Relaxed surfaces of Ba2SiGeN4 (Cmc21)

Miller indices refer to the conventional cell with roughly a = 5.7 Å, b = 11.6 Å, c = 7.8 Å. A slab's termination, or an adsorbate's site, needn't be the most stable one. Unless it was free, the lattice is the bulk crystal's, which may come from another functional.

A (010) slab (8 Ba, 4 Ge, 16 N and 4 Si atoms), relaxed in RPBE:
32
Lattice="5.7889 0 0 0 7.715 0 0 0 25.785" pbc="T T F"
Ba 0 4.213 7.976
Ba 2.894 7.348 8.014
N 1.495 1.949 8.605
N 4.293 1.949 8.605
N 2.894 4.532 8.638
N 0 6.902 8.799
Si 2.894 2.81 9.212
Ge 0 1.061 9.26
Ge 2.894 4.986 10.52
Si 0 6.612 10.583
N 2.894 3.126 10.997
N 0 0.612 11.146
N 1.402 5.812 11.269
N 4.387 5.812 11.269
Ba 2.894 0.557 11.921
Ba 0 3.297 11.905
Ba 2.894 4.414 13.863
Ba 0 7.155 13.88
N 1.402 1.955 14.516
N 4.387 1.955 14.516
N 0 4.469 14.639
N 2.894 6.984 14.788
Si 0 2.755 15.202
Ge 2.894 1.129 15.265
Ge 0 4.918 16.525
Si 2.894 6.668 16.573
N 0 3.044 16.986
N 2.894 0.674 17.147
N 1.495 5.806 17.18
N 4.293 5.806 17.18
Ba 0 0.355 17.809
Ba 2.894 3.49 17.771

A (010) slab with H added as an adsorbate (8 Ba, 4 Ge, 1 H, 16 N and 4 Si atoms, net moment 0.1 μB), relaxed in RPBE with the first 18 atoms held:
33
Lattice="5.7889 0 0 0 7.715 0 0 0 25.785" pbc="T T F"
Ba 0 4.213 6.726
Ba 2.894 7.348 6.764
N 1.495 1.949 7.355
N 4.293 1.949 7.355
N 2.894 4.532 7.388
N 0 6.902 7.549
Ge 0 1.061 8.01
Si 2.894 2.81 7.962
Ge 2.894 4.986 9.27
Si 0 6.612 9.333
N 2.894 3.126 9.747
N 0 0.612 9.896
N 1.402 5.812 10.019
N 4.387 5.812 10.019
Ba 2.894 0.557 10.671
Ba 0 3.297 10.655
Ba 2.894 4.414 12.613
Ba 0 7.155 12.63
N 1.396 1.934 13.294
N 4.384 1.976 13.28
N 0.051 4.488 13.474
N 2.885 6.966 13.633
Si 0.008 2.739 13.984
Ge 2.899 1.153 14.052
Ge 5.752 4.885 15.326
Si 3.005 6.718 15.383
N 5.765 3.029 15.776
N 2.959 0.704 15.947
N 1.547 5.804 16.01
N 4.353 5.845 16.036
Ba 3.041 3.333 16.747
Ba 5.745 0.496 16.789
H 1.524 5.776 17.041

A (010) slab with H added as an adsorbate (8 Ba, 4 Ge, 1 H, 16 N and 4 Si atoms, net moment 0.7 μB), relaxed in RPBE with the first 18 atoms held:
33
Lattice="5.7889 0 0 0 7.715 0 0 0 25.785" pbc="T T F"
Ba 0 4.213 6.726
Ba 2.894 7.348 6.764
N 1.495 1.949 7.355
N 4.293 1.949 7.355
N 2.894 4.532 7.388
N 0 6.902 7.549
Ge 0 1.061 8.01
Si 2.894 2.81 7.962
Ge 2.894 4.986 9.27
Si 0 6.612 9.333
N 2.894 3.126 9.747
N 0 0.612 9.896
N 1.402 5.812 10.019
N 4.387 5.812 10.019
Ba 2.894 0.557 10.671
Ba 0 3.297 10.655
Ba 2.894 4.414 12.613
Ba 0 7.155 12.63
N 1.397 1.842 13.296
N 4.349 2.022 13.295
N 0.102 4.432 13.426
N 3.049 6.956 13.595
Si 0.027 2.698 13.901
Ge 2.921 1.109 14.089
Ge 0.247 4.95 15.244
Si 3.115 6.632 15.357
N 0.002 3.024 15.714
N 2.887 0.62 15.954
N 1.847 5.547 15.973
N 4.618 5.905 15.972
H 0.84 2.677 16.191
Ba 3.409 3.575 17.011
Ba 0.408 0.012 17.084
